Relaxed structures: Mo3Si on BeTe(110)

The contact is strained to fit the semiconductor's face, in one or more orientations, and the learned potential PET-MAD chose the terminations. DFT then relaxed each cell, with the semiconductor's middle held.

A periodic cell with two interfaces (Be38Mo40Si16Te44), relaxed in r2SCAN:
138
Lattice="4.0024 5.6602 0 -8.0047 5.6602 0 2.1957 -4.6269 41.4261" pbc="T T T"
Be -2.001 2.83 0
Be 2.001 2.83 0
Te -4.002 4.245 0
Te 0 4.245 0
Be -2.001 8.49 0
Te -4.002 9.905 0
Be 0 0 2.001
Te -2.001 1.415 2.001
Be -4.002 5.66 2.001
Be 0 5.66 2.001
Te -6.003 7.075 2.001
Te -2.001 7.075 2.001
Be -2.001 2.83 4.002
Be 2.001 2.83 4.002
Te -4.002 4.245 4.002
Te 0 4.245 4.002
Be -2.001 8.49 4.002
Te -4.002 9.905 4.002
Be 0 0 6.003
Te -2.001 1.415 6.003
Be -4.002 5.66 6.003
Be 0 5.66 6.003
Te -6.003 7.075 6.003
Te -2.001 7.075 6.003
Be -2.014 2.824 8.016
Be 1.982 2.843 7.976
Te -0.016 4.25 8.017
Te 3.999 4.239 7.987
Te -3.994 4.262 8.003
Be -1.984 8.493 8.021
Be -0.045 0.025 9.955
Te -2.039 1.414 10.029
Te 1.992 1.383 9.957
Be -3.955 5.673 10.01
Be -0.012 5.613 10.071
Te -1.967 7.1 10.053
Be 1.884 3.138 11.536
Te 3.962 4.247 11.922
Be -1.914 8.711 11.895
Be -2.068 2.923 11.969
Te -0.061 4.271 12.148
Te -3.964 4.433 12.064
Te -2.241 1.374 14.057
Te 1.027 0.344 14.331
Te -1.894 8.127 14.464
Te 2.175 3.011 15.603
Te -2.311 5.192 15.631
Mo 0.726 -1.48 16.318
Mo -0.752 1.044 16.334
Mo -3.654 1.633 16.318
Mo -4.707 3.933 16.534
Si 1.905 0.48 17.428
Si -2.089 3.248 17.421
Si 1.808 4.967 17.378
Si -2.142 7.701 17.514
Mo 0.374 2.596 17.966
Mo -0.616 5.607 18.01
Mo 3.428 2.753 18.079
Mo -3.63 5.5 18.142
Mo -0.135 -0.148 19.035
Mo -2.135 1.275 19.07
Mo -4.116 2.709 19.099
Mo -6.133 4.123 19.108
Mo -1.589 4.121 19.842
Mo 1.355 4.107 19.831
Mo 2.385 1.304 19.873
Mo -2.636 6.933 19.925
Si -0.114 1.994 20.692
Si 3.868 3.408 20.729
Si -0.123 6.226 20.729
Si -4.113 4.831 20.756
Mo -1.632 -0.146 21.588
Mo 1.377 -0.114 21.611
Mo -5.621 2.697 21.623
Mo -2.598 2.715 21.61
Mo 3.877 1.295 22.45
Mo 1.875 2.709 22.426
Mo -0.121 4.121 22.445
Mo -2.114 5.537 22.447
Mo 0.352 -1.563 23.312
Mo -3.626 1.267 23.321
Mo -0.597 1.297 23.305
Mo -4.626 4.135 23.325
Si 1.902 0.623 24.193
Si -2.107 3.441 24.19
Si 1.874 4.816 24.195
Si -2.118 7.636 24.194
Mo 0.427 2.778 25.046
Mo -3.558 5.606 25.03
Mo 3.345 2.642 25.067
Mo -0.662 5.459 25.084
Mo 1.875 -1.547 25.802
Mo -0.11 -0.115 25.837
Mo -2.073 1.321 25.837
Mo -4.111 2.72 25.864
Mo 2.202 1.047 26.89
Mo 1.509 4.332 26.922
Mo -2.527 7.01 26.876
Mo -1.734 3.985 26.956
Si -0.043 2.113 27.419
Si 3.858 3.305 27.404
Si -4.164 4.816 27.376
Si -0.036 6.287 27.363
Be 0.079 3.698 29.192
Te -1.78 5.624 29.272
Te 2.201 -0.26 29.472
Be 0.271 -1.755 29.594
Te -1.862 -0.617 29.589
Te 0.085 2.417 31.341
Te -3.808 2.54 31.33
Be -1.951 1.058 31.491
Be 2.186 1.116 31.466
Te 4.23 2.452 31.5
Be -1.73 6.864 31.674
Te -1.834 -0.404 33.431
Te 2.193 -0.36 33.421
Be -3.825 3.828 33.39
Be 0.174 3.834 33.392
Te -1.813 5.245 33.437
Be 0.193 -1.761 33.461
Be -1.807 1.033 35.423
Be 2.196 1.033 35.423
Te -3.808 2.448 35.423
Te 0.195 2.448 35.423
Te 4.197 2.448 35.423
Be -1.807 6.693 35.423
Be 0.195 -1.797 37.424
Te -1.807 -0.382 37.424
Te 2.196 -0.382 37.424
Be -3.808 3.863 37.424
Be 0.195 3.863 37.424
Te -1.807 5.278 37.424
Be -1.807 1.033 39.425
Be 2.196 1.033 39.425
Te -3.808 2.448 39.425
Te 0.195 2.448 39.425
Te 4.197 2.448 39.425
Be -1.807 6.693 39.425
